Relaxed point defects in Fe3Ge (Fm-3m)

Each is one defect in a periodic cell, named by the atoms that it adds and removes. Nearby atoms may have rearranged, and its site needn't be the most stable one. Unless it was free, the lattice is the bulk crystal's, which may come from another functional.

One Fe vacancy (Fe47Ge16, net moment 115.1 μB), relaxed in r2SCAN:
63
Lattice="-5.7533 5.7533 -5.7533 5.7533 5.7533 -5.7533 5.7533 -5.7533 -5.7533" pbc="T T T"
Fe 4.367 4.367 -15.824
Fe 4.327 4.327 -12.957
Fe 4.263 1.441 -12.893
Fe 1.441 4.263 -12.893
Fe 0.032 0.032 -11.475
Fe 2.845 2.845 -11.475
Ge 5.797 2.909 -11.539
Fe 8.607 2.893 -11.523
Fe 5.737 5.737 -11.484
Ge 2.909 5.797 -11.539
Fe 2.893 8.607 -11.523
Ge 2.77 0.107 -11.4
Ge 0.107 2.77 -11.4
Fe 4.263 -1.386 -10.066
Fe 4.402 1.438 -10.068
Fe 7.192 1.438 -10.068
Fe 9.982 1.438 -10.068
Fe -1.386 4.263 -10.066
Fe 4.263 4.263 -10.071
Fe 1.438 4.402 -10.068
Fe 1.438 7.192 -10.068
Fe 1.438 9.982 -10.068
Fe 2.845 0.032 -8.662
Ge 0.107 0.107 -8.737
Fe 0.032 2.845 -8.662
Ge 2.77 2.77 -8.737
Ge 5.721 5.721 -8.674
Ge 5.797 -0.033 -8.597
Fe 8.607 -0.016 -8.614
Fe 5.776 2.893 -8.614
Ge 8.586 2.909 -8.597
Ge -0.033 5.797 -8.597
Fe 2.893 5.776 -8.614
Fe -0.016 8.607 -8.614
Ge 2.909 8.586 -8.597
Fe 4.327 -1.45 -7.18
Fe 1.441 -1.386 -7.244
Fe -1.386 1.441 -7.244
Fe 4.263 1.436 -7.244
Fe 7.192 1.438 -7.192
Fe -1.45 4.327 -7.18
Fe 1.436 4.263 -7.244
Fe 4.303 4.303 -7.204
Fe 1.438 7.192 -7.192
Fe 4.367 -4.318 -7.14
Fe 1.438 1.438 -7.105
Fe -4.318 4.367 -7.14
Fe 5.737 0.023 -5.769
Ge 5.721 2.833 -5.786
Fe 0.023 5.737 -5.769
Ge 2.833 5.721 -5.786
Ge 2.909 -0.033 -5.71
Ge -0.033 2.909 -5.71
Fe 2.893 2.893 -5.731
Fe 1.438 -1.438 -4.315
Fe -1.438 1.438 -4.315
Fe 1.438 1.438 -4.315
Fe 4.315 1.438 -4.315
Fe 1.438 4.315 -4.315
Fe 2.893 -0.016 -2.899
Fe -0.016 2.893 -2.899
Ge 2.909 2.909 -2.92
Fe 1.438 1.438 -1.525

One interstitial H atom (Fe24Ge8H, net moment 61.1 μB), relaxed in r2SCAN with the lattice free:
33
Lattice="5.352 0.0012 -6.8536 -5.352 -5.3517 -0.0011 -5.352 5.3517 0.0011" pbc="T T T"
Ge 0.003 -2.653 -6.847
Ge -2.681 0.03 -6.846
Ge 2.686 0.03 -6.846
Ge 0.003 2.713 -6.846
Fe -5.349 0.03 -6.687
Fe -1.367 -1.339 -5.181
Fe 1.372 -1.339 -5.181
Fe -1.367 1.399 -5.18
Fe 1.372 1.399 -5.18
Fe -1.342 -3.977 -5.104
Fe -4.005 -1.315 -5.104
Fe -4.005 1.374 -5.103
Fe -1.342 4.037 -5.103
Ge 0.003 0.029 -3.625
Fe -2.688 -5.323 -3.427
Fe -5.349 -2.661 -3.427
Ge -2.673 -2.647 -3.407
Fe 0.003 -2.632 -3.427
Ge -5.349 0.029 -3.395
Fe -2.659 0.029 -3.426
Ge -2.673 2.705 -3.406
Fe -4.033 -4.007 -1.715
Fe -6.696 -1.318 -1.711
Fe -4.002 -1.318 -1.711
Fe -1.314 -1.287 -1.714
Fe -1.314 1.345 -1.714
Fe -6.696 1.376 -1.71
Fe -4.002 1.376 -1.71
Fe -4.033 4.065 -1.713
H 0.003 0.029 -1.489
Fe -8.025 -2.647 -0.028
Fe -2.673 -2.647 -0.028
Fe -5.349 0.029 -0.01

One Ge vacancy (Fe48Ge15, net moment 119.4 μB), relaxed in r2SCAN:
63
Lattice="-5.7533 5.7533 -5.7533 5.7533 5.7533 -5.7533 5.7533 -5.7533 -5.7533" pbc="T T T"
Ge 5.735 5.735 -14.407
Fe 4.28 4.28 -13.013
Fe 4.323 1.54 -12.946
Fe 7.158 1.577 -12.911
Fe 1.54 4.323 -12.946
Fe 1.577 7.158 -12.911
Fe 7.085 4.26 -12.837
Fe 4.26 7.085 -12.837
Fe 5.765 0.057 -11.518
Ge 8.611 0.087 -11.523
Fe 2.86 2.861 -11.484
Fe 0.056 5.765 -11.518
Ge 0.087 8.611 -11.523
Fe 5.669 5.669 -11.421
Ge 5.551 2.977 -11.303
Ge 2.977 5.551 -11.303
Fe 1.442 -1.388 -10.109
Fe 4.315 -1.353 -10.068
Fe -1.388 1.442 -10.109
Fe 7.194 1.54 -10.076
Fe -1.353 4.315 -10.068
Fe 1.54 7.194 -10.076
Fe 4.234 1.369 -9.986
Fe 1.452 1.452 -10.05
Fe 1.369 4.234 -9.986
Fe 8.65 0.006 -8.718
Ge 5.551 5.551 -8.729
Fe 0.006 8.65 -8.718
Ge 2.858 -2.762 -8.61
Fe 5.76 -2.787 -8.649
Fe 2.81 -0.037 -8.563
Ge 5.841 0.017 -8.61
Fe -0.037 2.81 -8.563
Fe 2.848 2.848 -8.6
Ge -2.762 2.858 -8.61
Fe 5.732 2.861 -8.613
Fe 2.86 5.732 -8.613
Fe -2.788 5.76 -8.649
Ge 0.017 5.841 -8.61
Fe 4.357 -1.388 -7.194
Fe 4.297 1.452 -7.205
Fe 1.452 4.297 -7.205
Fe -1.388 4.357 -7.194
Fe 1.381 1.382 -7.134
Fe 4.234 4.234 -7.121
Fe 2.966 -2.856 -5.759
Ge 5.77 -2.896 -5.84
Fe -2.856 2.966 -5.759
Ge -2.896 5.771 -5.84
Ge 2.901 -0.018 -5.734
Fe 2.81 2.81 -5.715
Ge -0.019 2.901 -5.734
Fe 4.357 1.442 -4.364
Fe 4.315 4.315 -4.399
Fe 1.442 4.357 -4.364
Fe 1.507 -1.473 -4.279
Fe 1.332 1.332 -4.259
Fe -1.473 1.508 -4.279
Ge 2.858 2.858 -2.991
Fe 1.405 1.405 -1.576
Fe 1.44 -1.43 -1.539
Fe -1.43 1.441 -1.539
Fe 0.012 0.012 -0.056
